Relaxed surfaces of Co2TiGe (Fm-3m)

Miller indices refer to the conventional cell with roughly a = 5.8 Å. A slab's termination, or an adsorbate's site, needn't be the most stable one. Unless it was free, the lattice is the bulk crystal's, which may come from another functional.

A (110) slab (10 Co, 5 Ge and 5 Ti atoms, net moment 5.7 μB), relaxed in RPBE:
20
Lattice="4.1657 0 0 0 5.8912 0 0 0 23.0314" pbc="T T F"
Ti 0 0 7.336
Ge 0 2.946 7.27
Co 2.083 1.551 7.507
Co 2.083 4.34 7.507
Ge 2.083 0 9.41
Co 0 1.433 9.421
Ti 2.083 2.946 9.441
Co 0 4.458 9.421
Ti 0 0 11.516
Co 2.083 1.449 11.516
Ge 0 2.946 11.516
Co 2.083 4.442 11.516
Ge 2.083 0 13.621
Co 0 1.433 13.611
Ti 2.083 2.946 13.59
Co 0 4.458 13.611
Co 2.083 1.551 15.524
Co 2.083 4.34 15.524
Ti 0 0 15.695
Ge 0 2.946 15.761

A (110) slab with H added as an adsorbate (20 Co, 10 Ge, 1 H and 10 Ti atoms, net moment 11.4 μB), relaxed in RPBE with the first 24 atoms held:
41
Lattice="4.1657 5.8912 0 -4.1657 5.8912 0 0 0 23.0314" pbc="T T F"
Ge 0 2.946 6.02
Ge 0 8.837 6.02
Ti 0 0 6.086
Ti 0 5.891 6.086
Co -2.083 4.34 6.257
Co 2.083 4.34 6.257
Co -2.083 7.442 6.257
Co 2.083 7.442 6.257
Co 0 1.433 8.171
Ti -2.083 2.946 8.191
Ti 2.083 2.946 8.191
Co 0 4.458 8.171
Ge -2.083 5.891 8.16
Ge 2.083 5.891 8.16
Co 0 7.325 8.171
Co 0 10.349 8.171
Ti 0 0 10.266
Ge 0 2.946 10.266
Co -2.083 4.442 10.266
Co 2.083 4.442 10.266
Ti 0 5.891 10.266
Co -2.083 7.34 10.266
Co 2.083 7.34 10.266
Ge 0 8.837 10.266
Ti -2.083 2.95 12.349
Ge -2.083 5.891 12.321
Ti -2.083 8.833 12.349
Co 0.004 1.434 12.368
Co -0.004 4.457 12.368
Ge 2.083 5.891 12.374
Co -0.004 7.325 12.368
Co 0.004 10.348 12.368
Co 2.083 4.343 14.278
Co -2.083 4.414 14.287
Co -2.083 7.369 14.287
Co 2.083 7.439 14.278
Ge 0 2.946 14.498
Ti 0.017 5.891 14.469
Ti 4.148 5.891 14.469
Ge 0 8.837 14.498
H -2.083 5.891 15.284

A (110) slab with N added as an adsorbate (20 Co, 10 Ge, 1 N and 10 Ti atoms, net moment 11.2 μB), relaxed in RPBE with the first 24 atoms held:
41
Lattice="4.1657 5.8912 0 -4.1657 5.8912 0 0 0 23.0314" pbc="T T F"
Ge 0 2.946 6.02
Ge 0 8.837 6.02
Ti 0 0 6.086
Ti 0 5.891 6.086
Co -2.083 4.34 6.257
Co 2.083 4.34 6.257
Co -2.083 7.442 6.257
Co 2.083 7.442 6.257
Co 0 1.433 8.171
Ti -2.083 2.946 8.191
Ti 2.083 2.946 8.191
Co 0 4.458 8.171
Ge -2.083 5.891 8.16
Ge 2.083 5.891 8.16
Co 0 7.325 8.171
Co 0 10.349 8.171
Ti 0 0 10.266
Ge 0 2.946 10.266
Co -2.083 4.442 10.266
Co 2.083 4.442 10.266
Ti 0 5.891 10.266
Co -2.083 7.34 10.266
Co 2.083 7.34 10.266
Ge 0 8.837 10.266
Ti 2.083 2.988 12.345
Ge -2.083 5.891 12.294
Ti 2.083 8.794 12.345
Co 0.038 1.415 12.374
Co -0.038 4.476 12.374
Ge 2.083 5.891 12.405
Co -0.039 7.308 12.374
Co 0.039 10.366 12.374
Co -2.081 4.142 14.335
Co 2.083 4.385 14.283
Co 2.082 7.397 14.283
Co -2.084 7.64 14.335
Ge 0 2.946 14.495
Ti -3.998 5.892 14.546
Ti -0.167 5.89 14.546
Ge 0 8.837 14.495
N -2.083 5.891 15.126
